Relaxed surfaces of Ga2S3 (R-3m)

Miller indices refer to the conventional cell with roughly a = 3.5 Å, c = 26.1 Å. A slab's termination, or an adsorbate's site, needn't be the most stable one. Unless it was free, the lattice is the bulk crystal's, which may come from another functional.

A (0001) slab with N added as an adsorbate (6 Ga, 1 N and 9 S atoms, net moment 1 μB), relaxed in RPBE with the first 9 atoms held:
16
Lattice="0 6.1046 0 -5.2867 3.0523 0 0 0 19.6738" pbc="T T F"
S 0 0 5.67
S -1.762 3.052 5.67
S -3.524 6.105 5.67
Ga -1.762 1.017 6.852
Ga -3.524 4.07 6.852
Ga 0 4.07 6.852
S -3.524 2.035 8.587
S 0 2.035 8.587
S -1.762 5.087 8.587
Ga -0.162 6.013 10.216
Ga -1.52 2.971 10.263
Ga -3.475 6.357 10.264
S -3.477 4.099 11.322
S -1.704 1.043 11.6
S -5.238 7.162 11.599
N -3.489 4.092 12.877

A (0001) slab (6 Ga and 9 S atoms), relaxed in RPBE with the first 9 atoms held:
15
Lattice="0 6.1046 0 -5.2867 3.0523 0 0 0 19.6738" pbc="T T F"
S 0 0 5.67
S -1.762 3.052 5.67
S -3.524 6.105 5.67
Ga -1.762 1.017 6.852
Ga -3.524 4.07 6.852
Ga 0 4.07 6.852
S -3.524 2.035 8.587
S 0 2.035 8.587
S -1.762 5.087 8.587
Ga -4.942 3.254 10.357
Ga -1.418 3.254 10.358
Ga -3.18 6.306 10.359
S -1.45 1.2 11.539
S -3.213 4.252 11.54
S -4.975 7.305 11.539

A (0001) slab with H added as an adsorbate (6 Ga, 1 H and 9 S atoms, net moment 0.7 μB), relaxed in RPBE with the first 9 atoms held:
16
Lattice="0 6.1046 0 -5.2867 3.0523 0 0 0 19.6738" pbc="T T F"
S 0 0 5.67
S -1.762 3.052 5.67
S -3.524 6.105 5.67
Ga -1.762 1.017 6.852
Ga -3.524 4.07 6.852
Ga 0 4.07 6.852
S -3.524 2.035 8.587
S 0 2.035 8.587
S -1.762 5.087 8.587
Ga -1.578 2.955 10.219
Ga -0.184 6.002 10.216
Ga -3.52 6.318 10.223
S -3.518 4.077 11.3
S -1.758 1.025 11.571
S -5.282 7.128 11.571
H -3.49 4.093 12.658

A (0001) slab with H added as an adsorbate (6 Ga, 1 H and 9 S atoms), relaxed in RPBE with the first 9 atoms held:
16
Lattice="0 6.1046 0 -5.2867 3.0523 0 0 0 19.6738" pbc="T T F"
S 0 0 5.67
S -1.762 3.052 5.67
S -3.524 6.105 5.67
Ga -1.762 1.017 6.852
Ga -3.524 4.07 6.852
Ga 0 4.07 6.852
S -3.524 2.035 8.587
S 0 2.035 8.587
S -1.762 5.087 8.587
Ga -1.737 2.817 10.174
Ga -3.72 6.25 10.173
Ga -0.384 5.886 10.388
S -3.72 3.96 11.295
S -0.194 3.922 11.609
S -1.993 7.031 11.607
H -3.78 3.917 12.652

A (0001) slab (6 Ga and 9 S atoms), relaxed in RPBE with the first 9 atoms held:
15
Lattice="0 6.1046 0 -5.2867 3.0523 0 0 0 19.6738" pbc="T T F"
S 0 0 5.67
S -1.762 3.052 5.67
S -3.524 6.105 5.67
Ga -1.762 1.017 6.852
Ga -3.524 4.07 6.852
Ga 0 4.07 6.852
S -3.524 2.035 8.587
S 0 2.035 8.587
S -1.762 5.087 8.587
Ga -3.503 2.046 10.799
Ga -5.267 5.1 10.799
Ga -1.744 5.098 10.799
S -5.268 3.063 11.923
S -1.743 3.063 11.927
S -3.505 6.116 11.927

A (0001) slab (2 Ga and 3 S atoms), relaxed in r2SCAN+D4 with the first atom held:
5
Lattice="3.5245 0 0 -1.7622 3.0523 0 0 0 19.5919" pbc="T T F"
S 0 2.035 9.796
S 0 0 6.97
Ga 1.762 1.017 8.102
Ga 0 0 11.49
S 1.762 1.017 12.622

A (0001) slab with CO added as an adsorbate (1 C, 6 Ga, 1 O and 9 S atoms), relaxed in r2SCAN+D4 with the first 9 atoms held:
17
Lattice="0 6.1046 0 -5.2867 3.0523 0 0 0 19.5919" pbc="T T F"
S 0 0 5.72
S -1.762 3.052 5.72
S -3.524 6.105 5.72
Ga -1.762 1.017 6.852
Ga -3.524 4.07 6.852
Ga 0 4.07 6.852
S -3.524 2.035 8.546
S 0 2.035 8.546
S -1.762 5.087 8.546
Ga 0 0 10.24
Ga -1.762 3.052 10.24
Ga -3.524 6.105 10.24
S -1.762 1.017 11.372
S -3.524 4.07 11.372
S 0 4.07 11.372
C -5.192 3.886 14.618
O -4.921 4.969 14.768

A (0001) slab (6 Ga and 9 S atoms), relaxed in r2SCAN+D4 with the first 9 atoms held:
15
Lattice="0 6.1046 0 -5.2867 3.0523 0 0 0 19.5919" pbc="T T F"
S 0 0 5.72
S -1.762 3.052 5.72
S -3.524 6.105 5.72
Ga -1.762 1.017 6.852
Ga -3.524 4.07 6.852
Ga 0 4.07 6.852
S -3.524 2.035 8.546
S 0 2.035 8.546
S -1.762 5.087 8.546
Ga 0 0 10.24
Ga -1.762 3.052 10.24
Ga -3.524 6.105 10.24
S -1.762 1.017 11.372
S -3.524 4.07 11.372
S 0 4.07 11.372

A (0001) slab with O added as an adsorbate (6 Ga, 1 O and 9 S atoms), relaxed in RPBE with the first 9 atoms held:
16
Lattice="0 6.1046 0 -5.2867 3.0523 0 0 0 19.6738" pbc="T T F"
S 0 0 5.67
S -1.762 3.052 5.67
S -3.524 6.105 5.67
Ga -1.762 1.017 6.852
Ga -3.524 4.07 6.852
Ga 0 4.07 6.852
S -3.524 2.035 8.587
S 0 2.035 8.587
S -1.762 5.087 8.587
Ga -1.6 2.957 10.308
Ga -0.163 6.01 10.309
Ga -3.526 6.293 10.308
S -3.525 4.07 11.259
S -0.001 4.069 11.617
S -1.763 7.121 11.617
O -3.527 4.068 12.773

A (0001) slab (6 Ga and 9 S atoms), relaxed in RPBE with the first 9 atoms held:
15
Lattice="0 6.1046 0 -5.2867 3.0523 0 0 0 19.6738" pbc="T T F"
S 0 0 5.67
S -1.762 3.052 5.67
S -3.524 6.105 5.67
Ga -1.762 1.017 6.852
Ga -3.524 4.07 6.852
Ga 0 4.07 6.852
S -3.524 2.035 8.587
S 0 2.035 8.587
S -1.762 5.087 8.587
Ga -1.764 3.052 10.324
Ga -3.526 6.104 10.324
Ga -0.001 6.104 10.323
S -3.526 4.069 11.505
S -0.001 4.068 11.505
S -1.764 7.122 11.505

A (0001) slab with CO added as an adsorbate (1 C, 6 Ga, 1 O and 9 S atoms), relaxed in RPBE with the first 9 atoms held:
17
Lattice="0 6.1046 0 -5.2867 3.0523 0 0 0 19.6738" pbc="T T F"
S 0 0 5.67
S -1.762 3.052 5.67
S -3.524 6.105 5.67
Ga -1.762 1.017 6.852
Ga -3.524 4.07 6.852
Ga 0 4.07 6.852
S -3.524 2.035 8.587
S 0 2.035 8.587
S -1.762 5.087 8.587
Ga -0.004 2.033 10.799
Ga -1.769 5.087 10.799
Ga -3.533 8.136 10.799
S -1.772 3.049 11.924
S -3.532 6.104 11.933
S -0.009 6.104 11.931
O -1.852 3.295 16.116
C -2.497 2.408 16.427

A (0001) slab with C added as an adsorbate (1 C, 6 Ga and 9 S atoms), relaxed in RPBE with the first 9 atoms held:
16
Lattice="0 6.1046 0 -5.2867 3.0523 0 0 0 19.6738" pbc="T T F"
S 0 0 5.67
S -1.762 3.052 5.67
S -3.524 6.105 5.67
Ga -1.762 1.017 6.852
Ga -3.524 4.07 6.852
Ga 0 4.07 6.852
S -3.524 2.035 8.587
S 0 2.035 8.587
S -1.762 5.087 8.587
Ga -0.003 0.219 10.143
Ga -1.955 2.941 10.148
Ga -3.336 5.993 10.143
S -3.528 4.068 11.579
S -1.764 7.119 11.579
S -0.009 2.63 15.686
C -0.011 4.178 15.657

A (0001) slab (4 Ga and 6 S atoms), relaxed in r2SCAN+D4 with the first 4 atoms held:
10
Lattice="3.5245 0 0 -1.7622 3.0523 0 0 0 28.3668" pbc="T T F"
Ga 0 0 11.49
S 1.762 1.017 12.622
S 0 2.035 15.745
Ga 0 0 16.877
S 0 0 6.97
Ga 1.762 1.017 8.102
S 0 2.035 9.796
S 1.762 1.017 18.571
Ga 0 2.035 20.265
S 0 0 21.397

A (10-11) slab (20 Ga and 30 S atoms), relaxed in r2SCAN+D4 with the first 20 atoms held:
50
Lattice="7.049 0 0 -1.7622 8.8337 0 0 0 29.0999" pbc="T T F"
Ga 1.762 2.269 11.828
Ga 5.287 2.269 11.828
S 0 6.612 12.349
S 3.524 6.612 12.349
S 0 0.703 13.034
S 3.524 0.703 13.034
S 1.762 3.627 13.719
S 5.287 3.627 13.719
Ga 0 7.971 14.24
Ga 3.524 7.971 14.24
Ga 0 2.62 14.86
Ga 3.524 2.62 14.86
S 1.762 6.964 15.381
S 5.287 6.964 15.381
S 1.762 1.055 16.066
S 5.287 1.055 16.066
S 0 3.979 16.751
S 3.524 3.979 16.751
Ga 1.762 8.323 17.272
Ga 5.287 8.323 17.272
S 0.112 0.467 7.145
S 5.105 3.047 7.24
S 1.841 7.429 7.184
S 1.635 3.734 7.458
Ga -0.075 7.987 8.19
Ga 3.749 8.045 8.169
Ga -0.05 2.574 8.321
Ga 3.424 3.225 8.564
S 5.33 6.451 8.988
S 5.25 0.237 10.217
S 1.889 0.251 10.21
S -0.016 3.186 10.591
S 3.52 3.427 10.796
Ga 5.296 7.607 11.082
Ga 1.776 7.856 11.412
Ga 5.273 2.735 17.688
Ga 1.753 2.984 18.018
S 3.529 7.165 18.304
S 0.016 7.406 18.509
S -0.127 1.507 18.89
S 3.561 1.521 18.883
S 1.719 4.141 20.112
Ga 3.625 7.367 20.536
Ga 0.05 8.018 20.779
Ga 3.3 2.547 20.931
Ga 0.075 2.605 20.91
S 5.414 6.857 21.642
S 5.208 3.162 21.916
S 1.944 7.544 21.86
S 1.65 1.291 21.955

A (11-26) slab (28 Ga and 42 S atoms), relaxed in r2SCAN+D4 with the first 28 atoms held:
70
Lattice="9.6727 0 0 -2.5684 11.9359 0 0 0 25.3868" pbc="T T F"
S 4.113 4.007 10.823
S 2.828 9.975 10.823
Ga -0.175 2.044 10.872
Ga -1.46 8.012 10.872
Ga 5.996 0.249 11.244
Ga 4.711 6.217 11.244
S 0.423 4.254 11.294
S -0.861 10.222 11.294
S 7.104 2.569 11.876
S 5.82 8.537 11.876
S 4.113 0.885 12.458
Ga 8.213 4.889 12.507
S 2.828 6.853 12.458
Ga 6.929 10.857 12.507
S 0.423 1.132 12.929
Ga 4.711 3.095 12.88
S -0.861 7.1 12.929
Ga 3.427 9.063 12.88
S 5.82 5.415 13.511
S 4.536 11.383 13.511
Ga 8.213 1.767 14.142
S 2.828 3.731 14.093
Ga 6.929 7.735 14.142
S 1.544 9.699 14.093
Ga 3.427 5.941 14.515
Ga 2.143 11.909 14.515
S 8.812 3.978 14.564
S 7.528 9.946 14.564
S 8.697 1.01 6.369
S 6.947 7.247 6.505
S 5.117 4.183 7.243
S 4.406 10.013 7.262
S 1.081 4.448 7.355
S -0.847 10.453 7.436
Ga 0.091 2.47 7.613
Ga -1.275 8.335 7.657
Ga 7.438 0.145 7.982
Ga 5.809 6.121 8.056
S 5.449 0.914 9.036
S 8.035 3.277 9.019
Ga 5.569 3.181 9.137
S 3.818 6.893 9.076
Ga 3.948 9.082 9.13
Ga -0.078 5.026 9.157
S 0.093 7.383 9.232
S 1.593 1.61 9.34
Ga -1.467 11.345 9.364
S 5.976 11.77 10.052
S 6.872 6.102 10.19
S 4.768 7.851 15.197
S 5.664 2.183 15.335
S 2.943 0.407 16.047
Ga 3.435 2.608 16.023
S 1.874 6.569 16.155
Ga 2.045 8.926 16.23
Ga 6.071 10.772 16.249
Ga 7.692 4.871 16.256
S 7.822 7.059 16.311
S 8.759 1.102 16.351
S 3.606 10.676 16.368
Ga 5.831 7.832 17.331
Ga 6.77 1.872 17.404
Ga 3.242 5.618 17.73
Ga 1.877 11.483 17.774
S 2.814 3.5 17.95
S 0.886 9.505 18.032
S 7.234 3.94 18.125
S 6.523 9.77 18.143
S 4.693 6.706 18.882
S 5.512 1.006 19.017
